Relaxed point defects in Mg2ZnS3 (Cc)

Each is one defect in a periodic cell, named by the atoms that it adds and removes. Nearby atoms may have rearranged, and its site needn't be the most stable one. Unless it was free, the lattice is the bulk crystal's, which may come from another functional.

Bi in place of one S atom (BiMg16S23Zn8, charge +1), relaxed in r2SCAN:
48
Lattice="-5.6666 5.9173 6.4257 -5.6666 -5.9173 6.4257 7.9747 5.9173 6.4317" pbc="T T T"
Mg -0.961 -0.932 3.183
S -2.294 0.962 3.896
S 1.169 2.893 4.098
Mg -2.369 -2.878 6.217
Zn 4.075 5.037 6.227
Mg -2.221 0.834 6.327
Zn -2.073 4.611 6.31
Mg -5.486 2.985 6.399
Mg 1.169 2.851 6.505
S -3.512 -1.018 7.186
S -3.229 2.799 7.201
S 3.52 3.064 7.165
S 0.047 4.855 7.245
S -5.99 5.28 7.239
S 0.012 0.853 7.267
Bi -3.52 6.487 7.446
Mg -6.746 -2.966 9.6
Mg -3.402 -1.038 9.614
Zn -6.731 0.948 9.643
Zn -0.004 1.009 9.578
Mg -3.356 2.938 9.633
Mg 3.487 3.11 9.574
Mg 0.009 4.91 9.67
Zn 3.434 6.9 9.671
Mg -0.004 8.844 9.711
Zn -3.426 6.799 10.062
S 2.26 1.092 10.189
S -7.834 2.949 10.252
S -7.844 -0.964 10.43
S -4.538 0.954 10.435
S -1.07 2.875 10.443
S 2.33 8.826 10.416
S -1.068 -0.903 10.46
S 2.318 5.034 10.5
S -1.143 6.868 10.532
S -4.481 4.839 10.722
Mg 2.073 1.481 12.495
Mg -4.601 0.982 12.855
Mg -1.205 3.015 12.854
Zn 2.276 5.122 12.851
Mg -1.069 6.878 12.937
Zn -4.587 4.812 13.037
S 1.071 3.268 13.629
S -2.271 0.987 13.716
S -5.818 2.911 13.705
S -2.352 4.945 13.703
S 1.23 6.999 13.726
Mg -2.196 4.936 16.119

Bi in place of one S atom (BiMg16S23Zn8, charge +3), loosely relaxed in r2SCAN:
48
Lattice="-5.6666 5.9173 6.4257 -5.6666 -5.9173 6.4257 7.9747 5.9173 6.4317" pbc="T T T"
Mg -1.005 -1.026 3.065
Mg -1.044 2.724 3.137
S 1.25 2.817 3.968
S -2.257 0.777 4.076
Mg -1.71 -1.698 6.054
Zn -2.213 5.058 6.286
Zn -5.673 -1.042 6.438
Mg -5.657 2.879 6.428
Mg 1.046 2.965 6.415
Mg -2.447 1.31 6.455
Zn 4.394 4.832 6.593
S -0.088 0.877 7.18
S 3.341 2.927 7.23
S 6.675 4.81 7.159
S -0.068 4.937 7.237
S -3.483 -0.732 7.287
S -3.417 3.307 7.297
Zn -0.488 0.938 9.372
Zn -6.589 0.753 9.611
Mg 3.513 3.003 9.632
Mg 0.101 4.861 9.65
Mg -3.306 -1.03 9.694
Mg -3.315 2.967 9.704
Zn 3.489 6.786 9.683
Mg 0.1 8.862 9.705
Zn -3.303 6.79 10.337
S -7.68 -1.141 10.386
S 2.412 8.713 10.443
S -4.449 0.965 10.475
S -7.794 2.708 10.528
S -0.976 2.817 10.542
S 2.376 4.923 10.529
S -1.071 6.839 10.495
S -0.959 -0.918 10.596
S -4.509 4.893 10.648
S 2.736 0.926 10.709
Mg 0.864 0.886 12.228
Bi -9.186 1.546 12.638
Mg -4.524 0.982 12.896
Mg -1.028 6.905 12.942
Mg -1.191 3.05 13.023
Zn -4.46 4.849 13.044
S 1.186 2.898 13.579
S -2.19 0.922 13.747
S -5.7 2.999 13.702
S 1.242 6.791 13.738
S -2.317 5.011 13.768
Mg -2.034 4.764 16.178

Bi in place of one S atom (BiMg16S23Zn8, charge +2, atomic moments summing to 0.7 μB), loosely relaxed in r2SCAN:
48
Lattice="-5.6666 5.9173 6.4257 -5.6666 -5.9173 6.4257 7.9747 5.9173 6.4317" pbc="T T T"
Mg -1.003 -0.931 3.09
S -2.254 0.954 3.933
S 1.237 2.858 4.016
Mg -2.115 -2.601 6.246
Mg -2.321 1.011 6.34
Zn -2.249 4.752 6.312
Mg -5.628 2.935 6.428
Mg 1.102 3.002 6.467
Zn 4.478 4.862 6.58
S 6.75 4.941 7.108
S -3.471 -0.905 7.235
S -0.004 0.925 7.198
S -3.344 2.959 7.271
S 3.392 2.986 7.276
S -0.101 4.937 7.261
Zn -0.473 0.889 9.37
Mg -6.707 -3.037 9.537
Zn -6.648 0.933 9.64
Zn 3.496 6.862 9.646
Mg -3.34 -1.024 9.654
Mg -3.296 2.93 9.689
Mg 3.619 3.048 9.706
Mg 0.108 4.867 9.674
Mg 0.124 8.888 9.679
S -7.684 2.938 10.302
Zn -3.279 6.852 10.312
S -7.7 -1.017 10.409
S 2.421 8.786 10.433
S -4.462 0.957 10.469
S -0.939 2.789 10.549
S 2.394 4.985 10.497
S -1.045 6.878 10.497
S -1.015 -0.95 10.569
S -4.422 4.934 10.555
S 2.803 0.996 10.812
Mg 0.885 1.074 12.25
Zn 2.302 4.972 12.836
Mg -4.533 0.96 12.885
Zn -4.53 4.901 12.934
Mg -1.279 3.109 13.022
Mg -1.024 6.947 12.958
Bi -9.443 0.994 13.118
S 1.086 3.088 13.57
S -2.199 0.939 13.709
S -5.615 3.009 13.683
S 1.253 6.855 13.732
S -2.371 5.081 13.757
Mg -2.055 4.858 16.17

Bi in place of one S atom (BiMg16S23Zn8, charge -1), loosely relaxed in r2SCAN:
48
Lattice="-5.6666 5.9173 6.4257 -5.6666 -5.9173 6.4257 7.9747 5.9173 6.4317" pbc="T T T"
Mg -1.025 -0.941 3.105
S -2.281 0.987 3.917
S 1.175 2.919 4.101
Mg -2.112 -2.795 6.326
Mg -2.271 0.993 6.357
Mg -5.626 2.946 6.415
Zn -2.177 4.887 6.38
Zn 4.476 4.91 6.425
Mg 1.166 2.892 6.5
S 6.688 4.876 7.119
S -3.451 -0.931 7.186
S -3.336 2.965 7.189
S -0.006 0.892 7.258
S 3.457 2.996 7.263
S 0.034 4.868 7.253
Mg -6.719 -2.96 9.563
Mg -3.408 -1.018 9.622
Zn -0.043 0.953 9.593
Mg -3.39 3.009 9.616
Zn 3.457 6.881 9.63
Zn -6.744 0.959 9.665
Mg 3.481 2.985 9.702
Mg 0.021 4.93 9.672
Mg 0.024 8.885 9.683
Zn -3.338 6.884 9.792
S 2.181 0.998 10.298
S -7.806 2.954 10.317
S -7.827 -0.974 10.413
S -4.534 0.997 10.436
S -1.098 2.885 10.419
S 2.359 8.805 10.418
S -1.12 -0.936 10.486
S 2.344 5.001 10.493
S -4.483 4.964 10.602
S -1.087 6.905 10.55
Mg 2.018 1.013 12.712
Zn 2.317 4.965 12.845
Mg -4.555 0.961 12.867
Mg -1.198 2.962 12.851
Zn -4.469 4.943 12.932
Mg -1.041 6.915 12.95
S 1.096 3.101 13.573
S -2.241 0.916 13.699
Bi -9.116 0.991 13.67
S -5.534 3.037 13.688
S -2.273 4.96 13.691
S 1.255 6.859 13.734
Mg -2.186 4.933 16.129

Bi in place of one S atom (BiMg32S47Zn16, atomic moments summing to 0.7 μB), relaxed in r2SCAN:
96
Lattice="4.5126 0 -12.8544 -13.6413 0 -0.0059 -6.8207 11.8346 -0.003" pbc="T T T"
Mg -9.062 8.794 -12.858
Mg -2.337 0.975 -12.841
Zn -2.32 4.958 -12.844
Zn -5.698 10.89 -12.849
S -3.447 3.029 -12.081
S -10.323 3.122 -12.079
S -0.124 4.898 -12.079
S -6.93 5.028 -12.073
S -13.612 8.836 -12.087
S -6.77 8.972 -12.074
S -10.207 10.764 -12.075
S -3.457 10.874 -12.115
Bi -6.848 0.863 -11.966
S -0.023 0.922 -11.996
S -10.243 6.836 -12.002
S -3.411 6.852 -11.995
Mg -3.396 10.861 -9.654
Zn -0.003 0.962 -9.635
Mg -10.224 2.99 -9.639
Mg -3.446 2.983 -9.627
Mg -6.848 4.926 -9.623
Mg -0.02 4.917 -9.644
Zn -10.246 6.88 -9.638
Zn -3.419 6.88 -9.63
Mg -13.651 8.902 -9.643
Mg -6.82 8.92 -9.639
Mg -10.25 10.837 -9.634
Zn -6.817 0.965 -9.365
S 2.22 0.999 -8.88
S -1.123 2.884 -8.885
S -8.022 6.932 -8.881
S -1.199 6.898 -8.872
S -11.348 8.803 -8.858
S -4.508 8.818 -8.877
S -4.55 0.991 -8.759
S -7.957 2.937 -8.753
S -11.359 4.993 -8.795
S -4.546 4.994 -8.781
S -7.94 10.919 -8.783
S -14.783 10.865 -8.68
Mg -1.134 2.916 -6.456
Mg -11.361 0.98 -6.446
Mg -4.561 0.985 -6.353
Zn -4.551 4.95 -6.419
Zn -11.369 4.958 -6.445
Mg -14.778 6.868 -6.448
Mg -7.955 6.934 -6.449
Mg -11.371 8.846 -6.423
Mg -4.543 8.83 -6.441
Zn -7.938 10.877 -6.431
Mg -7.972 2.945 -6.348
Zn -14.79 10.82 -6.348
S -12.466 3.024 -5.694
S -2.326 4.89 -5.662
S -9.154 4.965 -5.68
S -15.887 8.878 -5.653
S -9.057 8.961 -5.655
S -5.721 10.829 -5.666
S -9.076 0.905 -5.553
S -2.247 0.921 -5.594
S -5.652 3.037 -5.612
S -12.483 6.832 -5.572
S -5.664 6.834 -5.566
S -12.559 10.822 -5.61
Zn -2.297 0.952 -3.269
Mg -12.486 2.995 -3.269
Mg -9.068 4.977 -3.269
Zn -9.063 0.922 -3.201
Mg -5.684 2.988 -3.187
Mg -2.264 4.888 -3.231
Zn -12.476 6.867 -3.219
Zn -5.673 6.865 -3.208
Mg -15.875 8.819 -3.241
Mg -9.075 8.92 -3.227
Mg -12.506 10.83 -3.18
Mg -5.646 10.825 -3.226
S -0.068 0.997 -2.583
S -10.159 2.918 -2.561
S -3.454 6.856 -2.451
S -6.86 0.992 -2.419
S -3.373 2.87 -2.436
S -13.603 4.979 -2.38
S -10.261 6.927 -2.447
S -13.58 8.774 -2.434
S -6.768 8.804 -2.447
S -16.966 10.825 -2.444
S -10.195 10.914 -2.355
S -6.802 4.991 -2.347
Mg -13.926 1.128 -0.206
Mg -10.185 3.231 -0.185
Zn -16.901 10.658 -0.085
Mg -3.476 2.934 -0.005
Zn -13.647 4.979 -0.028
Mg -17.043 6.829 -0.02
Mg -10.203 6.967 -0.009
Mg -6.784 8.852 -0.013
